Relaxed surfaces of LaMgSiFO4 (C2/c)

Miller indices refer to the conventional cell with roughly a = 6.6 Å, b = 9.1 Å, c = 6.9 Å, beta = 111.0°. A slab's termination, or an adsorbate's site, needn't be the most stable one. Unless it was free, the lattice is the bulk crystal's, which may come from another functional.

A (100) slab (8 F, 8 La, 8 Mg, 32 O and 8 Si atoms), relaxed in r2SCAN+rVV10:
64
Lattice="6.8951 0 0 0 9.0779 0 0 0 26.9868" pbc="T T F"
O 4.223 0.745 7.994
O 0.775 8.333 7.994
O 6.46 2.465 8.316
O 3.012 6.613 8.316
F 1.808 3.871 8.436
F 5.255 5.207 8.436
La 1.761 1.336 8.779
La 5.209 7.742 8.779
Si 5.149 1.725 8.932
Si 1.701 7.353 8.932
Mg 6.875 4.316 8.997
Mg 3.428 4.761 8.997
O 4.077 2.824 9.539
O 0.629 6.254 9.539
O 5.759 0.651 10.033
O 2.311 8.427 10.033
O 6.673 3.852 10.932
O 3.226 5.226 10.932
O 1.69 1.921 11.17
O 5.137 7.157 11.17
Si 0.563 2.818 11.946
Si 4.011 6.26 11.946
Mg 2.205 0.023 11.95
La 4.011 3.13 11.961
La 0.564 5.948 11.961
Mg 5.653 9.055 11.95
F 3.938 0.735 12.09
F 0.49 8.343 12.09
O 6.295 1.901 12.633
O 2.847 7.177 12.633
O 1.369 3.81 12.981
O 4.817 5.268 12.981
O 1.986 0.729 14.006
O 5.434 8.349 14.006
O 3.956 2.638 14.353
O 0.508 6.44 14.353
F 6.313 3.804 14.897
F 2.866 5.274 14.897
La 6.239 1.409 15.025
Si 2.793 1.721 15.041
Mg 1.15 4.516 15.036
Mg 4.598 4.562 15.036
Si 6.24 7.357 15.041
La 2.792 7.669 15.025
O 1.666 2.618 15.817
O 5.114 6.46 15.817
O 3.578 0.687 16.055
O 0.13 8.391 16.055
O 4.492 3.888 16.954
O 1.045 5.19 16.954
O 6.174 1.715 17.448
O 2.727 7.363 17.448
Mg 3.375 0.222 17.989
Mg 6.823 8.855 17.989
Si 5.102 2.814 18.055
Si 1.655 6.263 18.055
La 1.594 3.203 18.208
La 5.042 5.875 18.208
F 1.548 0.668 18.551
F 4.996 8.41 18.551
O 3.791 2.074 18.671
O 0.343 7.004 18.671
O 6.028 3.794 18.993
O 2.581 5.284 18.993
